Relaxed crystal structures

RaY2O2 (I4/mmm), relaxed in r2SCAN+rVV10:
{"group": "I4/mmm", "cell": {"a": 3.992, "c": 18.389}, "sites": [["Ra", "2a", 0, 0, 0], ["Y", "4e", 0, 0, 0.3051], ["O", "4d", 0, 0.5, 0.25]]}

SrSc2O2 (I4/mmm), relaxed in r2SCAN+rVV10:
{"group": "I4/mmm", "cell": {"a": 3.771, "c": 16.388}, "sites": [["Sr", "2a", 0, 0, 0], ["Sc", "4e", 0, 0, 0.303], ["O", "4d", 0, 0.5, 0.25]]}

BaSc2O2 (I4/mmm), relaxed in r2SCAN+rVV10:
{"group": "I4/mmm", "cell": {"a": 3.81, "c": 16.666}, "sites": [["Ba", "2a", 0, 0, 0], ["Sc", "4e", 0, 0, 0.3001], ["O", "4d", 0, 0.5, 0.25]]}

SrY2O2 (I4/mmm), relaxed in r2SCAN+rVV10:
{"group": "I4/mmm", "cell": {"a": 3.934, "c": 17.826}, "sites": [["Sr", "2a", 0, 0, 0], ["Y", "4e", 0, 0, 0.3088], ["O", "4d", 0, 0.5, 0.25]]}

SrY2O2 (I4/mmm), relaxed in PBEsol:
{"group": "I4/mmm", "cell": {"a": 3.934, "c": 17.438}, "sites": [["Sr", "2a", 0, 0, 0], ["Y", "4e", 0, 0, 0.3088], ["O", "4d", 0, 0.5, 0.25]]}

SrSc2O2 (I4/mmm), relaxed in PBEsol:
{"group": "I4/mmm", "cell": {"a": 3.768, "c": 16.102}, "sites": [["Sr", "2a", 0, 0, 0], ["Sc", "4e", 0, 0, 0.3028], ["O", "4d", 0, 0.5, 0.25]]}

CaY2O2 (I4/mmm), relaxed in PBEsol:
{"group": "I4/mmm", "cell": {"a": 3.883, "c": 16.873}, "sites": [["Ca", "2a", 0, 0, 0], ["Y", "4e", 0, 0, 0.3126], ["O", "4d", 0, 0.5, 0.25]]}
